Relaxed structures from a DFT study of a free-standing (100) film of 6 cation layers cut from polar orthorhombic (Pca21) ZrO2; polar axis c, with 2 × (O added as a peroxide) on each face per 26 Å² cell

They can include metastable forms, forms that only their symmetry keeps from distorting, and reference structures, such as a clean host or a free molecule. Many lattices were held, and may come from another functional. Learned potentials proposed many of the starting structures, and made any amorphous part.

A film (28 O and 12 Zr atoms), relaxed in r2SCAN+rVV10:
40
Lattice="5.0622 0 0 0 5.0847 0 0 0 31" pbc="T T F"
O 0.533 4.44 6.981
O 3.033 2.887 7.721
O 1.966 1.855 7.841
O 4.914 0.134 7.991
Zr 1.32 3.745 8.709
Zr 3.687 1.348 9.049
O 4.897 2.879 9.716
O 2.351 5.044 9.96
O 2.474 2.509 10.415
O 4.768 0.43 10.736
Zr 3.74 3.82 11.393
Zr 1.312 1.277 11.649
O 0.309 3.015 12.295
O 2.676 0.019 12.671
O 2.695 2.562 13.017
O 0.289 0.483 13.408
Zr 1.343 3.816 14.028
Zr 3.721 1.282 14.321
O 4.755 3.041 14.926
O 2.364 0.023 15.344
O 2.364 2.565 15.656
O 4.755 0.499 16.073
Zr 3.721 3.824 16.678
Zr 1.343 1.274 16.971
O 0.29 3.026 17.591
O 2.696 0.02 17.982
O 2.677 2.562 18.328
O 0.31 0.473 18.704
Zr 1.313 3.82 19.35
Zr 3.742 1.279 19.607
O 4.77 2.973 20.263
O 2.475 5.052 20.584
O 2.353 2.502 21.04
O 4.898 0.338 21.284
Zr 3.689 3.892 21.95
Zr 1.322 1.204 22.291
O 4.918 2.679 23.009
O 1.968 4.399 23.159
O 3.036 0.347 23.278
O 0.541 1.904 24.019

A film (28 O and 12 Zr atoms), relaxed in r2SCAN+rVV10:
40
Lattice="5.0622 0 0 0 5.0847 0 0 0 31" pbc="T T F"
O 0.538 4.462 6.982
O 3.04 2.917 7.728
O 1.972 1.884 7.844
O 4.917 0.155 7.991
Zr 1.322 3.771 8.713
Zr 3.691 1.372 9.05
O 4.909 2.893 9.727
O 2.355 5.071 9.956
O 2.482 2.535 10.422
O 4.776 0.442 10.726
Zr 3.744 3.848 11.399
Zr 1.307 1.303 11.643
O 0.295 3.021 12.312
O 2.672 0.052 12.662
O 2.689 2.597 13.03
O 0.276 0.483 13.386
Zr 1.34 3.845 14.037
Zr 3.723 1.305 14.311
O 4.785 3.026 14.954
O 2.381 0.047 15.33
O 2.386 2.59 15.681
O 4.786 0.472 16.02
Zr 3.752 3.85 16.695
Zr 1.328 1.288 16.955
O 0.251 2.944 17.633
O 2.657 0.04 17.967
O 2.687 2.6 18.345
O 0.191 0.327 18.6
Zr 1.346 3.86 19.355
Zr 3.754 1.295 19.571
O 0.094 2.596 20.312
O 2.27 0.242 20.559
O 2.546 2.786 21.048
O 4.753 0.197 21.22
Zr 1.12 1.495 21.923
Zr 3.47 4.164 22.286
O 4.972 2.752 22.985
O 2.724 0.898 23.203
O 1.663 4.934 23.202
O 4.193 3.409 24.018

A film (28 O and 12 Zr atoms), relaxed in r2SCAN+rVV10:
40
Lattice="5.0622 0 0 0 5.0847 0 0 0 30.5" pbc="T T F"
O 0.502 4.443 6.985
O 3.01 2.894 7.717
O 1.943 1.862 7.842
O 4.893 0.144 7.995
Zr 1.301 3.755 8.71
Zr 3.665 1.36 9.051
O 4.872 2.895 9.713
O 2.328 5.056 9.964
O 2.45 2.522 10.411
O 4.744 0.448 10.742
Zr 3.72 3.83 11.39
Zr 1.296 1.286 11.651
O 0.297 3.035 12.288
O 2.661 0.028 12.676
O 2.681 2.57 13.006
O 0.278 0.506 13.415
Zr 1.326 3.825 14.021
Zr 3.7 1.293 14.322
O 4.722 3.071 14.912
O 2.34 0.032 15.349
O 2.333 2.574 15.633
O 4.724 0.534 16.086
Zr 3.695 3.834 16.664
Zr 1.33 1.288 16.97
O 0.292 3.072 17.568
O 2.682 0.028 17.99
O 2.679 2.572 18.279
O 0.309 0.533 18.731
Zr 1.306 3.832 19.318
Zr 3.727 1.317 19.609
O 4.711 3.068 20.236
O 2.395 0.042 20.593
O 2.285 2.558 20.93
O 4.797 0.468 21.369
Zr 3.62 3.91 21.976
Zr 1.344 1.254 22.212
O 0.062 2.697 23.007
O 1.754 4.421 23.077
O 2.837 0.323 23.34
O 3.758 2.592 23.515
